Relaxed structures: In0.375Ga0.625As0.0625Sb0.9375/In0.375Al0.625As0.625Sb0.375 on In0.125Al0.875Sb(001)

Each layer is strained to the substrate's lattice, and an alloy is one quasirandom cell.

A superlattice of the two layers (Al15As16Ga13In20Sb32), relaxed in r2SCAN:
96
Lattice="8.7823 0 0 0 8.7823 0 0 0 36.1024" pbc="T T T"
In 8.738 8.752 0.749
In 8.768 4.434 0.797
Ga 4.398 4.487 0.845
In 4.425 8.705 0.811
Sb 2.29 4.446 2.358
Sb 2.18 8.746 2.415
Sb 6.481 4.441 2.463
Sb 6.585 8.752 2.568
In 2.228 2.225 3.99
Ga 6.537 2.236 3.965
In 2.307 6.573 4.129
Ga 6.477 6.561 4.098
Sb 8.681 2.305 5.511
Sb 4.482 2.191 5.62
Sb 8.686 6.497 5.562
As 4.496 6.589 5.636
Ga 4.435 4.484 7.027
Ga 4.444 8.686 7.039
In 8.758 0.02 7.113
Ga 8.75 4.39 7.108
Sb 2.217 4.407 8.532
Sb 6.573 4.407 8.597
Sb 2.323 8.768 8.633
Sb 6.479 8.77 8.697
Ga 2.249 2.229 10.087
Ga 6.543 2.227 10.105
Ga 2.233 6.554 10.11
Ga 6.558 6.558 10.129
Sb 8.776 2.19 11.545
Sb 8.777 6.589 11.546
Sb 4.404 2.29 11.644
Sb 4.405 6.491 11.652
In 4.41 0.005 13.244
Ga 4.438 4.384 13.226
In 8.723 4.403 13.26
In 8.727 8.765 13.279
Sb 2.308 4.407 14.727
Sb 6.455 4.399 14.931
Sb 2.198 8.764 14.897
Sb 6.542 8.765 15.037
Ga 6.529 2.218 16.465
In 2.222 2.259 16.461
In 2.343 6.519 16.525
Ga 6.438 6.554 16.528
Sb 8.692 6.457 17.922
Sb 8.679 2.304 17.99
Sb 4.466 2.2 18.111
As 4.485 6.554 18.105
Al 4.487 4.486 19.539
In 0.025 8.736 19.492
Al 4.396 8.658 19.472
Al 8.67 4.42 19.579
As 6.579 4.434 20.884
Sb 2.183 4.421 21.005
Sb 6.507 8.743 21.03
Sb 2.294 8.728 21.131
Al 2.123 2.224 22.542
In 6.621 2.336 22.469
In 6.577 6.444 22.581
Al 2.204 6.527 22.661
As 0.058 2.226 23.923
Sb 4.315 2.315 24.048
As 4.315 6.423 24.01
As 0.074 6.549 23.969
In 8.715 0.003 25.406
In 4.461 8.652 25.425
In 0.028 4.383 25.498
Al 4.377 4.503 25.547
As 2.317 4.428 26.925
As 6.478 4.419 26.888
Sb 2.203 8.765 27.04
As 6.578 8.751 26.987
Al 6.456 2.221 28.167
Al 6.558 6.552 28.248
Al 2.343 2.354 28.273
Al 2.22 6.441 28.353
Sb 8.766 2.319 29.529
As 8.758 6.439 29.492
As 4.421 2.237 29.638
As 4.408 6.556 29.625
In 0.063 8.658 30.926
Al 4.36 8.78 30.877
Al 4.479 4.408 30.985
Al 8.681 4.517 31.023
As 6.58 4.444 32.315
Sb 6.501 8.765 32.392
Sb 2.186 4.429 32.462
Sb 2.309 8.755 32.588
In 6.668 2.326 33.874
Al 2.101 2.243 34
In 6.53 6.486 33.977
Al 2.237 6.54 34.099
As 0.055 6.573 35.332
As 0.053 2.223 35.394
Sb 4.344 2.321 35.446
As 4.326 6.471 35.48
